Relaxed structures from a DFT study of CoCp2 adsorbed on β-Si3N4(0001) with 6.0 OH and 6.0 NH per nm²

They can include metastable forms and reference structures, such as a clean host or a free molecule. Learned potentials proposed many of the starting structures, and made any amorphous part.

A slab (C10CoH46N60O9Si45, net moment 1 μB), relaxed in r2SCAN+rVV10 with the first 60 atoms held:
171
Lattice="13.1581 0 0 -6.5791 11.3953 0 0 0 29" pbc="T T F"
H 10.907 0.976 5
H 6.859 1.361 5
H 1.971 1.461 5
H 4.328 4.775 5
H 0.28 5.159 5
H 8.55 5.26 5
H -2.251 8.573 5
H 6.859 8.957 5
H 1.971 9.058 5
H 4.546 1.866 5.36
H -0.657 2.727 5.36
H 9.268 3.005 5.359
H -2.033 5.664 5.36
H 5.922 6.525 5.36
H 2.689 6.803 5.359
H 4.546 9.463 5.36
H -0.657 10.323 5.36
H -3.89 10.602 5.359
N 8.772 0 6.197
Si 10.487 0.212 6.197
Si 7.731 1.379 6.197
Si 1.52 2.207 6.197
N -0.203 2.392 6.197
N 4.609 2.426 6.197
N 8.752 2.779 6.197
N 2.193 3.798 6.197
Si 3.908 4.011 6.197
Si 1.152 5.177 6.197
Si 8.099 6.006 6.197
N -1.97 6.225 6.197
N 6.376 6.191 6.197
N 2.173 6.577 6.197
N -4.386 7.597 6.197
Si -2.672 7.809 6.197
Si 7.731 8.975 6.197
Si 1.52 9.804 6.197
N -0.203 9.989 6.197
N 4.609 10.023 6.197
N -4.406 10.375 6.197
N 4.386 0 7.649
N 10.985 1.02 7.649
N 1.97 1.372 7.649
N 6.782 1.406 7.649
Si 5.059 1.591 7.649
Si -1.152 2.42 7.649
Si 9.251 3.586 7.649
N -2.193 3.799 7.649
N 4.406 4.818 7.649
N 0.203 5.205 7.649
N 8.549 5.171 7.649
Si -1.52 5.389 7.649
Si 5.427 6.218 7.649
Si 2.672 7.384 7.649
N 4.386 7.597 7.649
N -2.173 8.617 7.649
N 1.97 8.969 7.649
N 6.782 9.003 7.649
Si 5.059 9.188 7.649
Si -1.152 10.017 7.649
Si -3.908 11.183 7.649
N 8.772 0 9.121
Si 10.492 0.198 9.098
Si 7.74 1.39 9.098
Si 1.51 2.212 9.1
N -0.218 2.394 9.102
N 4.615 2.414 9.097
N 8.769 2.788 9.099
N 2.192 3.803 9.12
Si 3.913 3.999 9.097
Si 1.159 5.192 9.098
Si 8.084 6.006 9.099
N -1.967 6.206 9.099
N 6.358 6.19 9.1
N 2.185 6.592 9.1
N -4.384 7.594 9.118
Si -2.664 7.796 9.101
Si 7.739 8.981 9.097
Si 1.501 9.807 9.098
N -0.224 9.995 9.102
N 4.614 10.006 9.1
N -4.399 10.387 9.099
N 6.799 1.432 10.549
N 4.412 4.797 10.549
N 0.217 5.232 10.548
N 8.52 5.167 10.549
N 6.792 8.982 10.539
N 10.995 0.994 10.552
N 1.966 1.392 10.551
Si 5.077 1.589 10.558
Si -1.158 2.401 10.568
Si 9.248 3.601 10.562
Si -1.506 5.388 10.563
Si 5.415 6.206 10.562
Si 2.663 7.407 10.561
N -2.165 8.592 10.554
N 1.939 8.975 10.55
Si 5.082 9.179 10.56
Si -1.174 10.005 10.567
Si -3.921 11.198 10.566
N 4.383 0.006 10.655
N -2.188 3.795 10.667
N 4.382 7.596 10.663
N -4.443 10.319 11.92
Si 10.47 0.217 12.014
Si 7.73 1.359 12.015
Si 1.548 2.215 12.013
N -0.155 2.41 11.974
N 4.571 2.451 11.966
N 8.764 2.729 11.969
Si 3.888 4.026 12.014
Si 1.147 5.169 12.013
Si 8.113 6.008 12.018
N -2.023 6.245 11.965
N 6.406 6.208 11.975
N 2.179 6.54 11.97
Si -2.699 7.833 12.029
Si 7.728 8.95 12.01
Si 1.53 9.816 12.017
N -0.171 10.021 11.97
N 4.571 10.04 11.966
N 8.771 0 12.148
N 8.764 7.585 12.149
N 2.187 3.812 12.153
H 4.092 1.82 12.609
H 9.539 2.63 12.624
H -0.472 3.106 12.648
H -2.498 5.623 12.62
H 2.956 6.438 12.623
H 6.111 6.936 12.627
H 4.115 9.416 12.631
H -0.488 10.72 12.64
H -4.064 10.66 12.795
H 6.009 1.965 13.21
H 8.449 4.214 13.217
H 5.261 5.208 13.234
H -0.587 5.785 13.179
H 1.871 8.03 13.224
O 10.916 1.08 13.329
O 2.14 1.325 13.252
O 6.745 1.338 13.317
H 11.849 1.346 13.309
O 4.348 4.887 13.325
O 0.155 5.165 13.312
O 8.63 5.164 13.318
O 6.753 8.915 13.322
H -1.301 8.97 13.262
O 2.051 8.98 13.32
H 6.048 9.578 13.252
O -2.209 8.644 13.352
H 2.051 1.688 14.151
H -1.068 3.19 15.102
C -0.207 2.642 15.454
H 1.368 4.232 15.526
C 1.091 3.207 15.711
H 12.16 0.592 15.802
C -0.172 1.284 15.833
C 1.958 2.165 16.158
C 1.15 1.001 16.322
H 2.989 2.276 16.453
H 1.488 0.044 16.691
Co 0.318 2.485 17.474
H -1.934 4.072 18.213
C -1.102 3.523 18.625
H 0.548 5.045 18.599
C 0.23 4.037 18.819
H 11.234 1.482 18.928
C -1.097 2.171 18.999
C 0.239 1.84 19.423
C 1.031 3.017 19.395
H 2.074 3.094 19.657
H 0.566 0.865 19.753

A slab (C10CoH46N60O9Si45, net moment 1 μB), relaxed in r2SCAN+rVV10 with the first 60 atoms held:
171
Lattice="13.1581 0 0 -6.5791 11.3953 0 0 0 29" pbc="T T F"
H 10.907 0.976 5
H 6.859 1.361 5
H 1.971 1.461 5
H 4.328 4.775 5
H 0.28 5.159 5
H 8.55 5.26 5
H -2.251 8.573 5
H 6.859 8.957 5
H 1.971 9.058 5
H 4.546 1.866 5.36
H -0.657 2.727 5.36
H 9.268 3.005 5.359
H -2.033 5.664 5.36
H 5.922 6.525 5.36
H 2.689 6.803 5.359
H 4.546 9.463 5.36
H -0.657 10.323 5.36
H -3.89 10.602 5.359
N 8.772 0 6.197
Si 10.487 0.212 6.197
Si 7.731 1.379 6.197
Si 1.52 2.207 6.197
N -0.203 2.392 6.197
N 4.609 2.426 6.197
N 8.752 2.779 6.197
N 2.193 3.798 6.197
Si 3.908 4.011 6.197
Si 1.152 5.177 6.197
Si 8.099 6.006 6.197
N -1.97 6.225 6.197
N 6.376 6.191 6.197
N 2.173 6.577 6.197
N -4.386 7.597 6.197
Si -2.672 7.809 6.197
Si 7.731 8.975 6.197
Si 1.52 9.804 6.197
N -0.203 9.989 6.197
N 4.609 10.023 6.197
N -4.406 10.375 6.197
N 4.386 0 7.649
N 10.985 1.02 7.649
N 1.97 1.372 7.649
N 6.782 1.406 7.649
Si 5.059 1.591 7.649
Si -1.152 2.42 7.649
Si 9.251 3.586 7.649
N -2.193 3.799 7.649
N 4.406 4.818 7.649
N 0.203 5.205 7.649
N 8.549 5.171 7.649
Si -1.52 5.389 7.649
Si 5.427 6.218 7.649
Si 2.672 7.384 7.649
N 4.386 7.597 7.649
N -2.173 8.617 7.649
N 1.97 8.969 7.649
N 6.782 9.003 7.649
Si 5.059 9.188 7.649
Si -1.152 10.017 7.649
Si -3.908 11.183 7.649
N 8.773 0.004 9.118
Si 10.493 0.199 9.099
Si 7.738 1.391 9.101
Si 1.504 2.21 9.098
N -0.221 2.4 9.098
N 4.613 2.406 9.101
N 8.765 2.791 9.098
N 2.193 3.799 9.122
Si 3.915 3.994 9.099
Si 1.161 5.191 9.098
Si 8.082 6.006 9.098
N -1.967 6.209 9.099
N 6.356 6.193 9.101
N 2.187 6.591 9.1
N 8.768 7.595 9.12
Si -2.67 7.797 9.098
Si 7.738 8.987 9.098
Si 1.509 9.808 9.098
N -0.218 9.989 9.101
N 4.618 10.007 9.1
N -4.398 10.388 9.098
N 11.002 0.993 10.55
N 0.219 5.229 10.55
N 8.517 5.171 10.55
N 1.981 8.99 10.542
N 1.937 1.375 10.551
N 6.8 1.429 10.554
Si 5.08 1.577 10.565
Si -1.167 2.409 10.559
Si 9.243 3.6 10.562
N 4.416 4.787 10.553
Si -1.502 5.387 10.561
Si 5.412 6.199 10.564
Si 2.668 7.41 10.561
N -2.183 8.596 10.551
N 6.799 9.025 10.552
Si 5.077 9.184 10.563
Si -1.159 9.996 10.569
Si -3.913 11.201 10.558
N -2.195 3.801 10.658
N 4.39 7.594 10.663
N -2.197 11.389 10.652
N -0.14 9.992 11.925
Si 10.477 0.223 12.019
Si 7.725 1.348 12.029
Si 1.529 2.221 12.014
N -0.172 2.432 11.967
N 4.56 2.435 11.969
N 8.764 2.725 11.963
Si 3.889 4.013 12.018
Si 1.153 5.164 12.015
Si 8.108 6.008 12.015
N -2.02 6.239 11.971
N 6.405 6.211 11.975
N 2.18 6.536 11.964
Si -2.693 7.818 12.008
Si 7.731 8.957 12.016
Si 1.538 9.817 12.013
N 4.576 10.039 11.975
N -4.4 10.333 11.97
N 8.784 0.001 12.152
N 2.189 3.8 12.153
N 8.763 7.59 12.151
H 4.102 1.804 12.625
H 9.536 2.631 12.622
H -0.475 3.153 12.622
H -2.5 5.612 12.616
H 2.943 6.459 12.635
H 6.103 6.931 12.631
H 4.092 9.42 12.626
H -3.615 10.246 12.617
H -0.625 10.154 12.802
H 1.883 0.422 13.197
H 11.86 1.414 13.221
H 6.03 1.991 13.237
H 8.458 4.221 13.224
H 5.269 5.192 13.235
H -0.564 5.774 13.214
O -2.175 8.734 13.247
H 6.012 9.555 13.222
O 10.949 1.09 13.32
O 2.031 1.377 13.319
O 4.355 4.874 13.325
O 0.166 5.139 13.316
O 8.633 5.173 13.318
H 1.827 8.053 13.272
O 6.753 8.933 13.325
O 2.057 8.994 13.328
O 6.777 1.381 13.351
H -2.561 8.651 14.135
H 4.102 0.888 14.813
C -2.375 11.293 15.229
H -0.178 11.03 15.435
H -4.519 10.678 15.514
C -3.469 10.444 15.621
C -1.175 10.64 15.573
C -2.937 9.218 16.12
C -1.521 9.387 16.185
H -3.505 8.395 16.524
H -0.816 8.664 16.568
Co -2.353 10.911 17.282
H 3.986 2.305 17.823
C 4.085 1.346 18.308
H 1.955 0.659 18.469
H 6.283 1.081 18.492
C 3.002 0.457 18.639
C 5.285 0.707 18.657
C -1.629 10.812 19.202
C -3.043 10.699 19.27
H -0.918 10.075 19.544
H -3.601 9.852 19.634

A slab (C10CoH46N60O9Si45, net moment 1 μB), relaxed in r2SCAN+rVV10 with the first 60 atoms held:
171
Lattice="13.1581 0 0 -6.5791 11.3953 0 0 0 29" pbc="T T F"
H 10.907 0.976 5
H 6.859 1.361 5
H 1.971 1.461 5
H 4.328 4.775 5
H 0.28 5.159 5
H 8.55 5.26 5
H -2.251 8.573 5
H 6.859 8.957 5
H 1.971 9.058 5
H 4.546 1.866 5.36
H -0.657 2.727 5.36
H 9.268 3.005 5.359
H -2.033 5.664 5.36
H 5.922 6.525 5.36
H 2.689 6.803 5.359
H 4.546 9.463 5.36
H -0.657 10.323 5.36
H -3.89 10.602 5.359
N 8.772 0 6.197
Si 10.487 0.212 6.197
Si 7.731 1.379 6.197
Si 1.52 2.207 6.197
N -0.203 2.392 6.197
N 4.609 2.426 6.197
N 8.752 2.779 6.197
N 2.193 3.798 6.197
Si 3.908 4.011 6.197
Si 1.152 5.177 6.197
Si 8.099 6.006 6.197
N -1.97 6.225 6.197
N 6.376 6.191 6.197
N 2.173 6.577 6.197
N -4.386 7.597 6.197
Si -2.672 7.809 6.197
Si 7.731 8.975 6.197
Si 1.52 9.804 6.197
N -0.203 9.989 6.197
N 4.609 10.023 6.197
N -4.406 10.375 6.197
N 4.386 0 7.649
N 10.985 1.02 7.649
N 1.97 1.372 7.649
N 6.782 1.406 7.649
Si 5.059 1.591 7.649
Si -1.152 2.42 7.649
Si 9.251 3.586 7.649
N -2.193 3.799 7.649
N 4.406 4.818 7.649
N 0.203 5.205 7.649
N 8.549 5.171 7.649
Si -1.52 5.389 7.649
Si 5.427 6.218 7.649
Si 2.672 7.384 7.649
N 4.386 7.597 7.649
N -2.173 8.617 7.649
N 1.97 8.969 7.649
N 6.782 9.003 7.649
Si 5.059 9.188 7.649
Si -1.152 10.017 7.649
Si -3.908 11.183 7.649
Si 10.494 0.2 9.102
Si 7.739 1.386 9.098
Si 1.501 2.21 9.099
N -0.223 2.398 9.101
N 4.614 2.408 9.101
N 8.76 2.792 9.1
N 2.193 3.798 9.122
Si 3.914 3.995 9.098
Si 1.161 5.189 9.098
Si 8.088 6.011 9.098
N -1.964 6.211 9.098
N 6.361 6.195 9.099
N 2.189 6.588 9.098
N -4.386 7.602 9.12
Si -2.665 7.798 9.098
Si 7.739 8.991 9.098
Si 1.505 9.806 9.099
N -0.222 9.99 9.1
N 4.614 10.006 9.098
N -4.395 10.391 9.101
N 2.196 11.393 9.118
N 6.795 1.387 10.542
N 4.419 4.792 10.55
N 1.938 8.968 10.55
N 10.996 0.993 10.555
N 1.938 1.379 10.553
Si 5.083 1.581 10.561
Si -1.175 2.409 10.565
Si 9.236 3.603 10.569
N 0.222 5.232 10.55
N 8.536 5.19 10.551
Si -1.502 5.385 10.558
Si 5.416 6.204 10.561
Si 2.669 7.403 10.559
N -2.163 8.591 10.552
N 6.798 9.03 10.55
Si 5.075 9.188 10.562
Si -1.165 10.003 10.563
Si -3.917 11.206 10.564
N -2.196 3.805 10.652
N 4.389 7.597 10.658
N -2.197 11.393 10.664
N 8.723 2.722 11.926
Si 10.463 0.232 12.029
Si 7.732 1.356 12.013
Si 1.531 2.223 12.018
N -0.172 2.43 11.969
N 4.57 2.441 11.964
Si 3.896 4.016 12.015
Si 1.159 5.162 12.013
Si 8.116 6.02 12.009
N -2.01 6.24 11.97
N 6.412 6.227 11.971
N 2.192 6.53 11.967
Si -2.688 7.818 12.016
Si 7.728 8.966 12.015
Si 1.534 9.807 12.019
N -0.173 10.01 11.975
N 4.557 10.04 11.963
N -4.403 10.34 11.975
N 2.196 3.801 12.152
N -4.388 7.608 12.151
N 2.188 11.385 12.152
H 4.122 1.819 12.636
H -0.488 3.143 12.625
H -2.477 5.604 12.617
H 2.968 6.432 12.621
H 6.109 6.956 12.616
H 4.089 9.418 12.622
H -3.628 10.241 12.63
H -0.467 10.739 12.626
H 9.107 3.062 12.802
H 1.862 0.438 13.235
H 11.867 1.379 13.238
O 8.65 5.115 13.249
H 5.282 5.198 13.215
H -0.577 5.754 13.196
H 1.874 8.014 13.22
H -1.31 9.008 13.222
H 6.005 9.557 13.224
O 6.76 1.318 13.328
O 2.044 1.389 13.325
H 6.061 1.988 13.273
O 4.367 4.884 13.317
O 0.177 5.15 13.319
O -2.22 8.677 13.325
O 6.743 8.929 13.318
O 2.049 8.965 13.32
O 10.965 1.037 13.352
H 8.778 5.493 14.135
H -1.285 3.574 14.784
C -2.183 3.994 15.208
H 9.628 2.24 15.43
H -1.609 6.148 15.491
C 9.805 3.296 15.566
C -2.347 5.367 15.605
C 9.491 5.537 16.119
C 8.912 4.235 16.189
H 9.079 6.446 16.529
H 7.935 3.999 16.582
Co 10.66 4.167 17.266
H 0.113 3.152 17.769
C -0.796 3.458 18.264
H 11.174 1.584 18.376
H -0.485 5.667 18.527
C 11.269 2.638 18.585
C -1.123 4.806 18.658
C 10.25 3.479 19.154
C -2.394 4.799 19.281
H 9.276 3.145 19.479
H -2.919 5.653 19.679

A slab (C10CoH46N60O9Si45, net moment 1 μB), relaxed in r2SCAN+rVV10 with the first 60 atoms held:
171
Lattice="13.1581 0 0 -6.5791 11.3953 0 0 0 29" pbc="T T F"
H 10.907 0.976 5
H 6.859 1.361 5
H 1.971 1.461 5
H 4.328 4.775 5
H 0.28 5.159 5
H 8.55 5.26 5
H -2.251 8.573 5
H 6.859 8.957 5
H 1.971 9.058 5
H 4.546 1.866 5.36
H -0.657 2.727 5.36
H 9.268 3.005 5.359
H -2.033 5.664 5.36
H 5.922 6.525 5.36
H 2.689 6.803 5.359
H 4.546 9.463 5.36
H -0.657 10.323 5.36
H -3.89 10.602 5.359
N 8.772 0 6.197
Si 10.487 0.212 6.197
Si 7.731 1.379 6.197
Si 1.52 2.207 6.197
N -0.203 2.392 6.197
N 4.609 2.426 6.197
N 8.752 2.779 6.197
N 2.193 3.798 6.197
Si 3.908 4.011 6.197
Si 1.152 5.177 6.197
Si 8.099 6.006 6.197
N -1.97 6.225 6.197
N 6.376 6.191 6.197
N 2.173 6.577 6.197
N -4.386 7.597 6.197
Si -2.672 7.809 6.197
Si 7.731 8.975 6.197
Si 1.52 9.804 6.197
N -0.203 9.989 6.197
N 4.609 10.023 6.197
N -4.406 10.375 6.197
N 4.386 0 7.649
N 10.985 1.02 7.649
N 1.97 1.372 7.649
N 6.782 1.406 7.649
Si 5.059 1.591 7.649
Si -1.152 2.42 7.649
Si 9.251 3.586 7.649
N -2.193 3.799 7.649
N 4.406 4.818 7.649
N 0.203 5.205 7.649
N 8.549 5.171 7.649
Si -1.52 5.389 7.649
Si 5.427 6.218 7.649
Si 2.672 7.384 7.649
N 4.386 7.597 7.649
N -2.173 8.617 7.649
N 1.97 8.969 7.649
N 6.782 9.003 7.649
Si 5.059 9.188 7.649
Si -1.152 10.017 7.649
Si -3.908 11.183 7.649
N 8.773 0.004 9.118
Si 10.493 0.201 9.099
Si 7.738 1.391 9.102
Si 1.504 2.21 9.098
N -0.221 2.401 9.1
N 4.614 2.406 9.102
N 8.767 2.791 9.1
N 2.193 3.799 9.12
Si 3.914 3.993 9.098
Si 1.161 5.19 9.098
Si 8.082 6.005 9.098
N -1.966 6.21 9.102
N 6.357 6.192 9.101
N 2.187 6.589 9.1
N 8.768 7.594 9.12
Si -2.671 7.798 9.097
Si 7.738 8.986 9.096
Si 1.511 9.808 9.097
N -0.217 9.989 9.099
N 4.617 10.008 9.099
N -4.398 10.388 9.097
N 1.941 1.376 10.548
N 4.416 4.789 10.55
N 8.52 5.17 10.55
N -2.186 8.602 10.548
N 1.983 8.987 10.538
N 6.795 9.019 10.546
N 11.001 0.997 10.55
N 6.799 1.426 10.553
Si 5.08 1.579 10.568
Si -1.163 2.409 10.565
Si 9.244 3.598 10.566
N 0.22 5.229 10.551
Si -1.5 5.393 10.567
Si 5.413 6.198 10.563
Si 2.668 7.406 10.56
Si 5.074 9.183 10.562
Si -1.158 9.999 10.564
Si -3.916 11.202 10.558
N -2.193 3.804 10.67
N 4.389 7.593 10.664
N -2.198 11.39 10.657
N -0.135 9.983 11.919
Si 10.477 0.224 12.019
Si 7.722 1.343 12.03
Si 1.539 2.217 12.016
N -0.165 2.421 11.971
N 4.568 2.44 11.97
N 8.757 2.724 11.969
Si 3.891 4.015 12.017
Si 1.154 5.159 12.016
Si 8.109 6.007 12.012
N 6.407 6.209 11.973
N -2.011 6.255 11.978
N 2.178 6.536 11.968
Si -2.696 7.83 12.005
Si 7.726 8.953 12.007
Si 1.544 9.813 12.009
N 4.578 10.04 11.974
N -4.412 10.331 11.962
N 2.194 3.799 12.141
N 8.762 7.588 12.149
N 2.205 11.393 12.148
H 4.117 1.818 12.642
H 9.53 2.627 12.627
H -0.467 3.135 12.634
H -2.485 5.622 12.622
H 2.949 6.444 12.63
H 6.102 6.926 12.631
H 4.096 9.422 12.628
H -3.631 10.245 12.611
H -0.616 10.166 12.791
H 11.855 1.405 13.243
H 8.465 4.222 13.226
H 5.266 5.193 13.242
H 1.862 8.034 13.231
O -2.219 8.788 13.243
H 6.016 9.553 13.23
H 1.865 0.448 13.276
O 10.94 1.091 13.322
O 2.066 1.395 13.325
H 6.04 1.982 13.266
O 4.348 4.885 13.321
O 0.179 5.109 13.324
O 8.636 5.176 13.319
H -0.545 5.753 13.276
O 6.751 8.921 13.32
O 2.057 8.982 13.32
O 6.77 1.35 13.35
H -2.501 8.57 14.148
H -2.884 6.404 14.859
H -4.506 9.635 14.883
H -0.476 7.699 14.967
H -2.059 10.838 15.024
C -2.338 6.725 15.734
C -1.093 7.39 15.798
C -3.932 9.871 15.767
C -2.666 10.488 15.846
Co -2.543 8.587 16.719
C -2.809 6.579 17.081
C -4.326 9.537 17.105
C -0.774 7.603 17.186
C -2.305 10.585 17.238
H 9.408 6.133 17.364
H 7.921 9.024 17.374
H 0.114 8.098 17.55
H -1.385 11.007 17.612
C -1.8 7.038 17.975
C -3.362 10.062 18.013
H -1.861 7.053 19.051
H -3.385 9.973 19.087

A slab (C10CoH46N60O9Si45, net moment 1 μB), relaxed in r2SCAN+rVV10 with the first 60 atoms held:
171
Lattice="13.1581 0 0 -6.5791 11.3953 0 0 0 29" pbc="T T F"
H 10.907 0.976 5
H 6.859 1.361 5
H 1.971 1.461 5
H 4.328 4.775 5
H 0.28 5.159 5
H 8.55 5.26 5
H -2.251 8.573 5
H 6.859 8.957 5
H 1.971 9.058 5
H 4.546 1.866 5.36
H -0.657 2.727 5.36
H 9.268 3.005 5.359
H -2.033 5.664 5.36
H 5.922 6.525 5.36
H 2.689 6.803 5.359
H 4.546 9.463 5.36
H -0.657 10.323 5.36
H -3.89 10.602 5.359
N 8.772 0 6.197
Si 10.487 0.212 6.197
Si 7.731 1.379 6.197
Si 1.52 2.207 6.197
N -0.203 2.392 6.197
N 4.609 2.426 6.197
N 8.752 2.779 6.197
N 2.193 3.798 6.197
Si 3.908 4.011 6.197
Si 1.152 5.177 6.197
Si 8.099 6.006 6.197
N -1.97 6.225 6.197
N 6.376 6.191 6.197
N 2.173 6.577 6.197
N -4.386 7.597 6.197
Si -2.672 7.809 6.197
Si 7.731 8.975 6.197
Si 1.52 9.804 6.197
N -0.203 9.989 6.197
N 4.609 10.023 6.197
N -4.406 10.375 6.197
N 4.386 0 7.649
N 10.985 1.02 7.649
N 1.97 1.372 7.649
N 6.782 1.406 7.649
Si 5.059 1.591 7.649
Si -1.152 2.42 7.649
Si 9.251 3.586 7.649
N -2.193 3.799 7.649
N 4.406 4.818 7.649
N 0.203 5.205 7.649
N 8.549 5.171 7.649
Si -1.52 5.389 7.649
Si 5.427 6.218 7.649
Si 2.672 7.384 7.649
N 4.386 7.597 7.649
N -2.173 8.617 7.649
N 1.97 8.969 7.649
N 6.782 9.003 7.649
Si 5.059 9.188 7.649
Si -1.152 10.017 7.649
Si -3.908 11.183 7.649
N 8.773 -0.001 9.115
Si 10.492 0.198 9.097
Si 7.74 1.389 9.099
Si 1.505 2.209 9.098
N -0.221 2.4 9.097
N 4.616 2.409 9.102
N 8.764 2.791 9.1
N 2.193 3.798 9.12
Si 3.913 3.996 9.099
Si 1.161 5.189 9.098
Si 8.083 6.009 9.098
N -1.966 6.208 9.099
N 6.357 6.196 9.101
N 2.186 6.589 9.099
N -4.386 7.598 9.12
Si -2.665 7.797 9.098
Si 7.74 8.989 9.098
Si 1.504 9.806 9.098
N -0.222 9.995 9.101
N 4.613 10.005 9.1
N -4.392 10.389 9.101
N 10.999 0.995 10.545
N 4.41 4.796 10.549
N 0.219 5.229 10.549
N 8.52 5.176 10.549
N 1.942 8.971 10.548
N 6.798 9.022 10.548
N 1.939 1.376 10.55
N 6.803 1.423 10.554
Si 5.083 1.591 10.57
Si -1.167 2.408 10.558
Si 9.242 3.607 10.562
Si -1.501 5.386 10.561
Si 5.412 6.202 10.564
Si 2.664 7.402 10.563
N -2.162 8.592 10.551
Si 5.078 9.183 10.563
Si -1.163 10.004 10.568
Si -3.913 11.204 10.566
N 4.387 0.002 10.669
N 10.962 3.8 10.657
N 4.385 7.596 10.664
Si 10.475 0.222 12.012
Si 7.739 1.361 12.018
Si 1.53 2.22 12.014
N -0.173 2.43 11.962
N 4.578 2.457 11.961
N 8.758 2.74 11.971
Si 3.889 4.019 12.016
Si 1.15 5.159 12.017
Si 8.113 6.015 12.017
N -2.014 6.24 11.968
N 6.41 6.216 11.97
N 2.176 6.534 11.971
Si -2.689 7.817 12.015
Si 7.729 8.954 12.013
Si 1.54 9.817 12.015
N -0.166 10.015 11.976
N 4.575 10.04 11.972
N -4.405 10.329 11.968
N 2.19 3.8 12.146
N -4.387 7.596 12.146
N 2.202 11.394 12.121
H 9.529 2.646 12.632
H -0.478 3.142 12.624
H -2.481 5.619 12.629
H 2.947 6.44 12.632
H 6.099 6.919 12.639
H 4.101 9.422 12.631
H -3.641 10.234 12.635
H -0.465 10.724 12.647
H 4.225 1.842 12.691
H 11.846 1.409 13.235
H 8.453 4.237 13.247
H -0.56 5.76 13.244
H 1.875 8.04 13.248
H -1.314 9.007 13.228
H 6.018 9.553 13.24
H 1.825 0.447 13.282
O 10.931 1.093 13.314
O 2.01 1.397 13.333
O 4.333 4.889 13.326
O 0.168 5.122 13.32
H 5.256 5.18 13.276
O 8.639 5.187 13.322
O -2.225 8.68 13.321
O 6.752 8.921 13.322
O 2.068 8.989 13.318
O 6.831 1.263 13.36
H 6.142 1.912 13.538
H -2.493 11.292 13.958
C 4.481 0.242 14.901
H 3.732 2.352 15.034
C 4.338 1.556 15.437
H -5.103 9.977 15.351
H -0.975 9.832 15.63
C -1.27 10.858 15.78
H 0.866 1.074 16.198
C -4.827 10.415 16.3
Co 3.494 0.045 16.664
C 4.94 1.529 16.721
C 1.395 0.322 16.761
C 5.577 0.254 16.91
H -3.738 8.725 17.293
C -4.122 9.731 17.346
H 4.949 2.344 17.43
H -0.45 11.346 17.786
C 2.003 0.491 18.024
C -3.939 10.646 18.397
H 1.98 1.387 18.626
H -3.402 10.469 19.316
